Relaxed structures: Mg2Cd3Se5

In Mg2Cd3Se5, every Se atom was replaced by S or Te. Each began in the structure of Mg2Cd3Se5, and the atoms and the lattice relaxed within its symmetry.

Mg2Cd3Se5 (I-4m2), relaxed in LDA (Quantum ESPRESSO):
{"group": "I-4m2", "cell": {"a": 4.224, "c": 29.52}, "sites": [["Cd", "2a", 0, 0, 0], ["Cd", "4e", 0, 0, 0.1987], ["Mg", "4e", 0, 0, 0.4007], ["Se", "2c", 0, 0.5, 0.25], ["Se", "4f", 0, 0.5, 0.0515], ["Se", "4f", 0, 0.5, 0.6472]]}

Mg2Cd3Se5 (I-4m2), relaxed in OFR2 (VASP):
{"group": "I-4m2", "cell": {"a": 4.262, "c": 29.896}, "sites": [["Cd", "2b", 0, 0, 0.5], ["Cd", "4e", 0, 0, 0.3017], ["Mg", "4e", 0, 0, 0.0992], ["Se", "2d", 0, 0.5, 0.75], ["Se", "4f", 0, 0.5, 0.1464], ["Se", "4f", 0, 0.5, 0.552]]}

Mg2Cd3S5 (I-4m2), relaxed in LDA (Quantum ESPRESSO):
{"group": "I-4m2", "cell": {"a": 4.039, "c": 28.2}, "sites": [["Cd", "2a", 0, 0, 0], ["Cd", "4e", 0, 0, 0.1983], ["Mg", "4e", 0, 0, 0.4008], ["S", "2c", 0, 0.5, 0.25], ["S", "4f", 0, 0.5, 0.0519], ["S", "4f", 0, 0.5, 0.6464]]}

Mg2Cd3S5 (I-4m2), relaxed in OFR2 (VASP):
{"group": "I-4m2", "cell": {"a": 4.079, "c": 28.617}, "sites": [["Cd", "2a", 0, 0, 0], ["Cd", "4e", 0, 0, 0.1979], ["Mg", "4e", 0, 0, 0.4009], ["S", "2c", 0, 0.5, 0.25], ["S", "4f", 0, 0.5, 0.0524], ["S", "4f", 0, 0.5, 0.6456]]}

Mg2Cd3Te5 (I-4m2), relaxed in LDA (Quantum ESPRESSO):
{"group": "I-4m2", "cell": {"a": 4.537, "c": 31.743}, "sites": [["Cd", "2a", 0, 0, 0], ["Cd", "4e", 0, 0, 0.1995], ["Mg", "4e", 0, 0, 0.4002], ["Te", "2c", 0, 0.5, 0.25], ["Te", "4f", 0, 0.5, 0.0507], ["Te", "4f", 0, 0.5, 0.6488]]}

Mg2Cd3Te5 (I-4m2), relaxed in OFR2 (VASP):
{"group": "I-4m2", "cell": {"a": 4.578, "c": 32.103}, "sites": [["Cd", "2a", 0, 0, 0], ["Cd", "4e", 0, 0, 0.1993], ["Mg", "4e", 0, 0, 0.4004], ["Te", "2c", 0, 0.5, 0.25], ["Te", "4f", 0, 0.5, 0.051], ["Te", "4f", 0, 0.5, 0.6483]]}

Mg2Cd3S5 (I-4m2), held on the lattice of Mg2Cd3Se5, relaxed in r2SCAN (VASP):
{"group": "I-4m2", "cell": {"a": 4.292, "c": 30.149}, "sites": [["Cd", "2a", 0, 0, 0], ["Cd", "4e", 0, 0, 0.1983], ["Mg", "4e", 0, 0, 0.4009], ["S", "2c", 0, 0.5, 0.25], ["S", "4f", 0, 0.5, 0.052], ["S", "4f", 0, 0.5, 0.6463]]}

Mg2Cd3S5 (I-4m2), held on the lattice of Mg2Cd3Se5, relaxed in LDA (Quantum ESPRESSO):
{"group": "I-4m2", "cell": {"a": 4.224, "c": 29.522}, "sites": [["Cd", "2a", 0, 0, 0], ["Cd", "4e", 0, 0, 0.1988], ["Mg", "4e", 0, 0, 0.4006], ["S", "2c", 0, 0.5, 0.25], ["S", "4f", 0, 0.5, 0.0514], ["S", "4f", 0, 0.5, 0.6475]]}

Mg2Cd3S5 (I-4m2), held on the lattice of Mg2Cd3Se5, relaxed in OFR2 (VASP):
{"group": "I-4m2", "cell": {"a": 4.262, "c": 29.898}, "sites": [["Cd", "2a", 0, 0, 0], ["Cd", "4e", 0, 0, 0.1983], ["Mg", "4e", 0, 0, 0.4008], ["S", "2c", 0, 0.5, 0.25], ["S", "4f", 0, 0.5, 0.052], ["S", "4f", 0, 0.5, 0.6463]]}
